Relaxed crystal structures

Ho2O2(SO4) (C2/c), relaxed in r2SCAN:
{"group": "C2/c", "cell": {"a": 13.281, "b": 4.13, "c": 7.966, "beta": 108.02}, "sites": [["Ho", "8f", 0.1721, 0.0093, 0.0849], ["S", "4e", 0, 0.444, 0.25], ["O", "8f", 0.0004, 0.2309, 0.4004], ["O", "8f", 0.0954, 0.3553, 0.7985], ["O", "8f", 0.2453, 0.4803, 0.623]]}

HoBiS3 (R3c), relaxed in r2SCAN:
{"group": "R3c", "cell": {"a": 7, "c": 18.518}, "sites": [["Ho", "6a", 0, 0, 0], ["Bi", "6a", 0, 0, 0.2], ["S", "18b", 0.0205, 0.3077, 0.0979]]}

HoBiS3 (Pnma), relaxed in r2SCAN:
{"group": "Pnma", "cell": {"a": 10.907, "b": 3.991, "c": 10.685}, "sites": [["Ho", "4c", 0.4921, 0.25, 0.1718], ["Bi", "4c", 0.6753, 0.75, 0.4671], ["S", "4c", 0.6114, 0.75, 0.0602], ["S", "4c", 0.7261, 0.25, 0.3022], ["S", "4c", 0.4558, 0.75, 0.3606]]}

Ho(SH)S (P21/m), relaxed in r2SCAN:
{"group": "P2_1/m", "cell": {"a": 5.353, "b": 4.147, "c": 7.169, "beta": 109.27}, "sites": [["Ho", "2e", 0.1691, 0.25, 0.3181], ["H", "2e", 0.503, 0.25, 0.9219], ["S", "2e", 0.7212, 0.25, 0.4254], ["S", "2e", 0.76, 0.25, 0.9392]]}

Ho5CuS4 (I4/m), relaxed in r2SCAN:
{"group": "I4/m", "cell": {"a": 8.711, "c": 5.535}, "sites": [["Ho", "2a", 0, 0, 0], ["Ho", "8h", 0.2035, 0.3996, 0], ["Cu", "2b", 0, 0, 0.5], ["S", "8h", 0.3041, 0.0966, 0]]}
